Relaxed structures from a DFT study of these cases:
- Sb on Ti's site in TiSi2 (Fddd)
- Sb on Si's site in TiSi2 (Fddd)

They can include metastable forms and reference structures, such as a clean host or a free molecule. Learned potentials proposed many of the starting structures, and made any amorphous part.

A periodic cell (SbSi128Ti63), relaxed in r2SCAN:
192
Lattice="9.5576 8.2293 8.5228 -9.5576 -8.2293 8.5228 9.5576 -8.2293 -8.5228" pbc="T T T"
Si 8.36 -8.954 -6.391
Ti 8.366 -6.197 -6.394
Si 7.17 -9.573 -4.264
Ti 4.777 -8.233 -4.258
Si 7.166 -6.907 -4.257
Si 4.772 -5.453 -4.253
Si 9.539 -5.454 -4.257
Ti 7.168 -4.113 -4.26
Ti 3.591 -10.272 -2.172
Si 3.586 -13.057 -2.15
Si 5.989 -8.94 -2.141
Si 3.579 -7.507 -2.13
Si 8.37 -7.506 -2.128
Ti 5.977 -6.172 -2.126
Ti 10.751 -6.16 -2.134
Si 3.581 -4.832 -2.132
Si 8.361 -4.827 -2.112
Si 13.137 -4.837 -2.132
Si 5.97 -3.383 -2.123
Si 10.77 -3.376 -2.081
Ti 13.148 -2.072 -2.089
Ti 8.356 -2.042 -2.089
Si 2.454 -11.137 -0.153
Si 2.408 -13.683 -0.004
Ti 0.026 -12.339 0.005
Si 4.799 -9.597 -0.04
Ti 2.364 -8.234 0.005
Ti 7.171 -8.223 -0.006
Si 4.779 -6.885 0
Si 9.559 -6.895 0
Si 11.944 -5.453 0.002
Si 2.383 -5.44 -0.011
Si 7.165 -5.446 0.005
Ti 4.774 -4.119 0.002
Ti 9.553 -4.12 0.019
Ti 14.335 -4.111 -0.003
Si 2.391 -2.773 -0.002
Si 7.159 -2.788 0.012
Si 11.954 -2.775 0.029
Si 4.777 -1.344 0.002
Si 9.55 -1.34 0.029
Si 14.346 -1.326 0.012
Ti 2.393 -0.016 -0.008
Ti 7.17 -0.004 -0.003
Ti 11.952 0.006 0.019
Si 1.195 -13.32 2.131
Si -1.399 -11.781 2.056
Sb 1.195 -10.287 2.131
Ti 5.966 -10.287 2.131
Si 8.366 -8.945 2.126
Si 3.788 -8.792 2.056
Si 6.006 -7.474 2.135
Si 1.195 -7.253 2.131
Ti 8.365 -6.169 2.132
Ti -1.191 -6.147 2.133
Ti 3.581 -6.147 2.129
Si 1.195 -4.783 2.131
Si 5.976 -4.831 2.136
Si 10.752 -4.836 2.131
Si -1.198 -3.39 2.13
Si 3.587 -3.39 2.131
Si 8.354 -3.392 2.132
Si 13.151 -3.392 2.129
Ti 1.195 -2.057 2.131
Ti 5.971 -2.057 2.131
Ti 10.752 -2.057 2.131
Ti 15.534 -2.057 2.131
Si 3.587 -0.725 2.13
Si 8.354 -0.722 2.129
Si 13.151 -0.722 2.132
Si 1.195 0.668 2.131
Si 5.976 0.716 2.126
Si 10.752 0.722 2.131
Si 15.529 0.716 2.136
Ti 3.581 2.032 2.133
Ti 8.365 2.054 2.13
Ti 13.14 2.054 2.132
Si 3.788 -11.781 2.206
Si -1.399 -8.792 2.206
Ti 11.952 -4.12 4.242
Si 9.55 -2.775 4.233
Si 14.346 -2.788 4.249
Si 7.159 -1.326 4.249
Si 11.954 -1.34 4.233
Ti 9.553 0.006 4.242
Ti 2.364 -12.339 4.256
Si 4.799 -10.976 4.302
Si -2.41 -9.597 4.302
Si 7.182 -9.562 4.257
Ti -4.782 -8.223 4.267
Ti 0.026 -8.234 4.256
Ti 4.779 -8.231 4.263
Ti 9.555 -8.229 4.259
Si -2.39 -6.885 4.261
Si 2.408 -6.89 4.266
Si 7.175 -6.891 4.27
Si 9.561 -5.453 4.26
Si 0.006 -5.44 4.273
Si 4.781 -5.437 4.266
Ti -2.384 -4.119 4.259
Ti 2.393 -4.098 4.269
Ti 7.17 -4.111 4.265
Si -0.002 -2.773 4.263
Si 4.777 -2.771 4.259
Si 2.391 -1.342 4.263
Ti -0.004 -0.016 4.269
Ti 4.774 0.004 4.259
Si 2.383 1.325 4.273
Si 7.165 1.331 4.256
Si 11.944 1.338 4.26
Si 4.779 2.77 4.261
Si 9.559 2.78 4.261
Ti 7.171 4.109 4.267
Si -0.065 -11.137 4.415
Si 2.454 -9.436 4.415
Si 10.734 -3.376 6.342
Si 10.77 -0.739 6.342
Ti -5.975 -10.282 6.392
Si 1.177 -8.968 6.442
Si 5.977 -8.961 6.4
Si -3.599 -8.94 6.402
Si -5.981 -7.506 6.39
Si -1.19 -7.507 6.391
Si 3.586 -7.517 6.411
Si 8.366 -7.512 6.391
Ti -3.587 -6.172 6.388
Ti 1.196 -6.184 6.389
Ti 5.97 -6.172 6.396
Ti 10.753 -6.16 6.395
Si -1.191 -4.832 6.393
Si 3.577 -4.838 6.394
Si 8.368 -4.837 6.393
Si -3.581 -3.383 6.384
Si 1.194 -3.396 6.396
Si 5.958 -3.404 6.382
Ti -1.193 -2.053 6.392
Ti 3.583 -2.062 6.392
Ti 8.356 -2.072 6.351
Si 1.196 -0.719 6.396
Si 5.97 -0.732 6.384
Si 3.581 0.717 6.393
Si 8.361 0.713 6.373
Ti 10.751 2.045 6.395
Ti 5.977 2.057 6.388
Si 8.37 3.391 6.39
Si 5.989 4.825 6.402
Si 10.753 4.833 6.388
Ti 8.364 6.167 6.392
Si 9.493 -1.207 8.37
Ti 7.173 -8.225 8.525
Si -4.776 -6.907 8.519
Si 0.003 -6.891 8.524
Si 4.782 -6.898 8.528
Si 9.564 -6.904 8.512
Si -2.382 -5.453 8.514
Si 7.168 -5.459 8.523
Si 2.388 -5.449 8.523
Ti -4.778 -4.113 8.522
Ti -0.002 -4.115 8.525
Ti 4.776 -4.121 8.517
Si -2.375 -2.782 8.527
Si 2.389 -2.779 8.524
Si 7.148 -2.747 8.483
Si 0 -1.335 8.524
Si 4.765 -1.332 8.527
Ti 2.392 0 8.525
Ti 7.168 -0.002 8.522
Si 4.772 1.338 8.514
Si 9.539 1.339 8.518
Si 7.166 2.792 8.519
Ti 9.554 4.131 8.515
Si 7.17 5.459 8.525
Si 9.556 6.887 8.521
Si -3.551 -4.87 10.65
Si 3.581 -3.398 10.649
Si 5.941 0.755 10.65
Si 5.971 3.399 10.649
Si 5.941 -4.87 10.657
Si 1.195 -4.835 10.654
Si -1.192 -3.398 10.658
Ti 1.195 -2.057 10.654
Ti 5.981 -2.057 10.654
Si 3.581 -0.716 10.658
Si 1.195 0.721 10.654
Ti 3.582 2.06 10.652
Ti 2.392 -4.115 12.782
Si 0 -2.779 12.783
Si 4.765 -2.782 12.78
Si 2.389 -1.335 12.783
Si 2.388 1.334 12.784
Si 4.782 2.784 12.779
Si 1.194 -0.719 14.911

A periodic cell (SbSi127Ti64), relaxed in r2SCAN:
192
Lattice="9.5576 8.2293 8.5228 -9.5576 -8.2293 8.5228 9.5576 -8.2293 -8.5228" pbc="T T T"
Si 8.284 -9.014 -6.372
Si 7.161 -6.896 -4.26
Si 7.135 -9.578 -4.24
Ti 9.519 -8.258 -4.203
Si 9.547 -5.43 -4.25
Si 3.592 -13.06 -2.133
Ti 3.582 -10.284 -2.129
Si 5.962 -8.945 -2.121
Si 3.581 -7.508 -2.129
Si 8.349 -7.501 -2.111
Ti 5.968 -6.168 -2.129
Ti 10.747 -6.171 -2.12
Si 3.582 -4.835 -2.132
Si 8.355 -4.831 -2.129
Si 13.147 -4.834 -2.125
Si 5.976 -3.393 -2.134
Si 10.751 -3.392 -2.13
Ti 13.141 -2.059 -2.129
Si 2.4 -13.66 -0.012
Si 2.389 -11 0.004
Si 4.776 -9.567 0.003
Ti 2.388 -8.23 0.001
Ti 7.165 -8.232 0.006
Si 0 -6.89 0
Si 4.777 -6.893 0
Si 9.556 -6.896 0.007
Si 2.391 -5.457 -0.001
Si 7.168 -5.456 0.002
Si 11.948 -5.452 0.002
Ti 0.002 -4.116 0.002
Ti 4.783 -4.122 -0.005
Ti 9.56 -4.118 -0.001
Si 2.395 -2.793 -0.006
Si 7.176 -2.784 -0.005
Si 11.947 -2.779 0.001
Si 4.812 -1.349 -0.022
Si 9.561 -1.339 -0.001
Si 14.333 -1.335 0.002
Ti 11.946 0 0
Ti -1.227 -14.374 2.121
Si 1.195 -12.935 2.131
Si -1.205 -11.602 2.126
Si 3.595 -11.602 2.135
Ti 1.195 -10.258 2.131
Ti 5.976 -10.283 2.131
Si 8.363 -8.95 2.131
Si -1.197 -8.943 2.129
Si 3.586 -8.943 2.132
Si 1.195 -7.505 2.131
Si 5.971 -7.511 2.129
Ti -1.195 -6.174 2.131
Ti 3.584 -6.174 2.13
Ti 8.364 -6.172 2.131
Si 1.195 -4.848 2.131
Si 5.975 -4.839 2.129
Si 10.752 -4.836 2.131
Si -1.201 -3.412 2.133
Si 3.591 -3.412 2.129
Si 8.367 -3.395 2.129
Si 13.138 -3.395 2.133
Ti 1.195 -2.098 2.131
Ti 5.986 -2.068 2.127
Ti 10.752 -2.059 2.131
Ti 15.519 -2.068 2.134
Si 3.663 -0.785 2.11
Si 8.368 -0.722 2.129
Si 13.137 -0.722 2.132
Sb 1.195 0.732 2.131
Si 5.987 0.724 2.132
Si 10.752 0.721 2.131
Si 15.517 0.724 2.129
Ti 8.367 2.058 2.131
Ti 13.138 2.058 2.13
Si 7.159 -6.883 4.249
Ti -2.391 -12.343 4.258
Ti 2.397 -12.335 4.267
Si -4.779 -11.009 4.261
Si 0.001 -11 4.258
Si 4.785 -10.999 4.265
Si -2.387 -9.567 4.259
Si 2.394 -9.562 4.265
Si 7.168 -9.564 4.26
Ti 0.001 -8.23 4.261
Ti 4.78 -8.225 4.262
Si -2.388 -6.893 4.261
Si 2.39 -6.89 4.261
Si -0.001 -5.457 4.262
Si 4.776 -5.451 4.26
Si 9.556 -5.452 4.26
Ti -2.394 -4.122 4.266
Ti 2.387 -4.116 4.26
Ti 7.167 -4.113 4.258
Ti 11.945 -4.118 4.263
Si -0.006 -2.793 4.267
Si 4.782 -2.782 4.261
Si 9.558 -2.779 4.261
Si 14.328 -2.784 4.266
Si 2.398 -1.346 4.265
Si 7.171 -1.335 4.26
Si 11.944 -1.339 4.262
Ti 4.786 0.001 4.266
Ti 9.558 0 4.261
Ti 14.33 -0.001 4.265
Si 7.175 1.337 4.264
Si 11.946 1.336 4.262
Si 4.809 2.801 4.268
Si 9.559 2.778 4.262
Si 14.331 2.778 4.263
Ti 11.946 4.114 4.261
Si 2.506 1.394 4.373
Ti -5.973 -10.283 6.39
Ti -1.193 -10.284 6.39
Si 5.966 -8.954 6.392
Si -3.572 -8.945 6.382
Si 1.195 -8.949 6.393
Si -5.96 -7.501 6.372
Si -1.191 -7.508 6.39
Si 3.581 -7.51 6.391
Si 8.328 -7.537 6.351
Ti -3.579 -6.168 6.39
Ti 1.195 -6.173 6.392
Ti 5.967 -6.173 6.386
Ti 10.758 -6.171 6.381
Si -1.192 -4.835 6.393
Si 3.582 -4.837 6.39
Si 8.358 -4.834 6.387
Si -3.586 -3.393 6.395
Si 1.196 -3.397 6.393
Si 5.971 -3.394 6.388
Si 10.754 -3.392 6.392
Ti -1.196 -2.053 6.394
Ti 3.587 -2.062 6.394
Ti 8.363 -2.059 6.391
Si 1.203 -0.722 6.405
Si 5.981 -0.725 6.393
Si 10.752 -0.719 6.392
Si 3.619 0.692 6.434
Si 8.366 0.719 6.393
Ti 5.98 2.056 6.398
Ti 10.752 2.056 6.392
Si 8.365 3.392 6.394
Si 5.976 4.835 6.396
Si 10.751 4.832 6.391
Ti 8.36 6.167 6.39
Si 9.441 -6.835 8.411
Ti -7.129 -8.258 8.465
Ti -2.383 -8.231 8.519
Ti 7.161 -8.228 8.518
Si -4.771 -6.896 8.521
Si 0.001 -6.893 8.523
Si 4.772 -6.892 8.52
Si -2.384 -5.451 8.521
Si 2.388 -5.451 8.522
Si 7.138 -5.428 8.516
Ti -4.778 -4.114 8.526
Ti 0.001 -4.115 8.523
Ti 4.772 -4.109 8.52
Ti 9.55 -4.106 8.518
Si -2.389 -2.779 8.524
Si 2.388 -2.778 8.524
Si 7.162 -2.77 8.52
Si -0.001 -1.339 8.526
Si 4.779 -1.335 8.524
Si 9.553 -1.332 8.52
Ti 2.388 -0.002 8.531
Ti 7.167 0.004 8.522
Si 4.788 1.346 8.535
Si 7.171 2.778 8.525
Ti 4.78 4.116 8.526
Si 7.165 5.448 8.523
Si 9.549 6.883 8.519
Ti -5.941 -6.144 10.664
Si -3.569 -4.83 10.651
Si 1.195 -4.836 10.654
Si 5.958 -4.83 10.656
Si -1.192 -3.392 10.654
Si 3.581 -3.392 10.653
Ti 1.195 -2.057 10.654
Ti 5.971 -2.054 10.654
Si 3.584 -0.721 10.653
Si 1.195 0.721 10.654
Si 5.976 0.718 10.656
Ti 3.583 2.057 10.653
Si 5.972 3.39 10.655
Ti -2.383 -4.109 12.787
Si 0.002 -2.778 12.783
Si 2.391 -1.339 12.781
Ti 0.001 -0.002 12.776
Ti 4.782 -0.003 12.778
Si 2.391 1.333 12.778
Si 4.779 2.774 12.782
Si 1.187 -0.722 14.902
